Cubic Y3AlN from first principles

This crystal was modelled from Sc3AlN (Pm-3m; itself a constructed crystal) by replacing Sc by Y.

How was it computed?
Structure relaxed by r2SCAN in the program VASP. Relaxed separately: PBEsol (VASP).

Computing times, on virtual CPUs of a shared AMD EPYC server
Method | k-points | One run
r2SCAN (VASP) | 9×9×9 | 3.1 min on 1 CPU
PBEsol (VASP) | 9×9×9 | 84 s on 1 CPU
LAK (VASP) | 9×9×9 | 4.7 min on 1 CPU
OFR2 (VASP) | 9×9×9 | 2.9 min on 1 CPU
HSE06 (VASP) | 8×8×8 | 11 min on 16 CPUs
One run is the wall time to compute the 5-atom cell from scratch, at fixed geometry with those k-points, plus any analysis of its bands, orbitals and charges, which differs between methods. HSE06 (VASP) takes its exact exchange from every second k-point along each axis.

The thermal expansion is from quasi-harmonic theory to first order, for the perfect crystal. Against 74 measured crystals, r2SCAN's mean coefficient was typically 10% off, and one time in ten 30% or more. PBEsol's was no worse, at 9% and 21%. The phonons were computed in supercells, with k-meshes of their own and a smearing of 0.3 eV. The learned potential's expansion is only a rough guide: typically 10% off PBEsol's, and at times a third or more. A metal's electrons add a small part, which the learned potential leaves out. The heat capacity is that of harmonic phonons and any free electrons at the static lattice, with the work of expansion. Against 65 measured crystals, the heat capacity in r2SCAN or PBEsol was typically 1.5% off, and one time in ten 5% or more.

Where are the atoms?
The crystal is cubic (Pm-3m). Its primitive cell in JSON:
{"lattice_angstrom": [[4.7684, 0.0, 0.0], [0.0, 4.7684, 0.0], [0.0, 0.0, 4.7684]], "species": ["N", "Al", "Y", "Y", "Y"], "fractional": [[0.5, 0.5, 0.5], [0.0, 0.0, 0.0], [0.0, 0.5, 0.5], [0.5, 0.0, 0.5], [0.5, 0.5, 0.0]]}

What does the calculation predict?
Property | Method and value
Formation energy (eV/atom) | r2SCAN gives −1.101, PBEsol gives −1.032
Volume per atom (Å³) | r2SCAN gives 21.68, PBEsol gives 21.09
Mean linear thermal expansion coefficient at 300 K (10⁻⁶/K) | r2SCAN gives 8.03, PBEsol gives 7.88
Heat capacity at constant pressure at 300 K (J/(K·mol of atoms)) | r2SCAN gives 23.0, PBEsol gives 23.0

It has no band gap in r2SCAN, and the states at the Fermi level are mainly Y d. It has none in HSE06 either.

What is known of its stability?
At 0 K, r2SCAN finds no imaginary vibration at the zone centre.